Relaxed crystal structures

K2AgVSe4 (Fddd), relaxed in PBE:
{"group": "Fddd", "origin": 2, "cell": {"a": 6.011, "b": 13.642, "c": 23.575}, "sites": [["K", "16g", 0.125, 0.125, 0.4432], ["Ag", "8a", 0.125, 0.125, 0.125], ["V", "8b", 0.125, 0.125, 0.625], ["Se", "32h", 0.0828, 0.2729, 0.9332]]}

Rb2CuTaS4 (Fddd), relaxed in PBE:
{"group": "Fddd", "origin": 2, "cell": {"a": 5.61, "b": 13.892, "c": 24.447}, "sites": [["Rb", "16g", 0.125, 0.125, 0.4477], ["Cu", "8a", 0.125, 0.125, 0.125], ["Ta", "8b", 0.125, 0.125, 0.625], ["S", "32h", 0.1168, 0.2798, 0.9282]]}

Rb2LiCuCl4 (Fddd), relaxed in PBE:
{"group": "Fddd", "origin": 2, "cell": {"a": 5.497, "b": 13.627, "c": 24.191}, "sites": [["Rb", "16g", 0.125, 0.125, 0.4476], ["Cu", "8a", 0.125, 0.125, 0.125], ["Li", "8b", 0.125, 0.125, 0.625], ["Cl", "32h", 0.1214, 0.2729, 0.9284]]}

LiBa2InO4 (Fddd), relaxed in PBE:
{"group": "Fddd", "origin": 2, "cell": {"a": 4.69, "b": 11.822, "c": 20.533}, "sites": [["Ba", "16g", 0.125, 0.125, 0.4467], ["Li", "8a", 0.125, 0.125, 0.125], ["In", "8b", 0.125, 0.125, 0.625], ["O", "32h", 0.1236, 0.2624, 0.9262]]}

Rb2AgVO4 (Fddd), relaxed in PBE:
{"group": "Fddd", "origin": 2, "cell": {"a": 5.562, "b": 12.305, "c": 20.324}, "sites": [["Rb", "16g", 0.125, 0.125, 0.448], ["Ag", "8a", 0.125, 0.125, 0.125], ["V", "8b", 0.125, 0.125, 0.625], ["O", "32h", 0.0446, 0.2902, 0.9253]]}

Rb2NaCuCl4 (Fddd), relaxed in PBE:
{"group": "Fddd", "origin": 2, "cell": {"a": 5.762, "b": 14.014, "c": 24.953}, "sites": [["Rb", "16g", 0.125, 0.125, 0.4436], ["Cu", "8a", 0.125, 0.125, 0.125], ["Na", "8b", 0.125, 0.125, 0.625], ["Cl", "32h", 0.1536, 0.2662, 0.9279]]}

Cs2NaCuCl4 (Fddd), relaxed in PBE:
{"group": "Fddd", "origin": 2, "cell": {"a": 5.925, "b": 14.322, "c": 25.543}, "sites": [["Cs", "16g", 0.125, 0.125, 0.4467], ["Cu", "8a", 0.125, 0.125, 0.125], ["Na", "8b", 0.125, 0.125, 0.625], ["Cl", "32h", 0.1535, 0.2713, 0.927]]}

Cs2MgTiS4 (Fddd), relaxed in PBE:
{"group": "Fddd", "origin": 2, "cell": {"a": 6.057, "b": 14.435, "c": 25.092}, "sites": [["Cs", "16g", 0.125, 0.125, 0.4481], ["Mg", "8a", 0.125, 0.125, 0.125], ["Ti", "8b", 0.125, 0.125, 0.625], ["S", "32h", 0.1014, 0.2844, 0.9252]]}

Cs2MgTiSe4 (Fddd), relaxed in PBE:
{"group": "Fddd", "origin": 2, "cell": {"a": 6.277, "b": 14.875, "c": 25.882}, "sites": [["Cs", "16g", 0.125, 0.125, 0.447], ["Mg", "8a", 0.125, 0.125, 0.125], ["Ti", "8b", 0.125, 0.125, 0.625], ["Se", "32h", 0.1021, 0.2814, 0.9272]]}

Rb2LiCuBr4 (Fddd), relaxed in PBE:
{"group": "Fddd", "origin": 2, "cell": {"a": 5.747, "b": 14.339, "c": 25.61}, "sites": [["Rb", "16g", 0.125, 0.125, 0.4465], ["Cu", "8a", 0.125, 0.125, 0.125], ["Li", "8b", 0.125, 0.125, 0.625], ["Br", "32h", 0.1252, 0.2717, 0.9296]]}
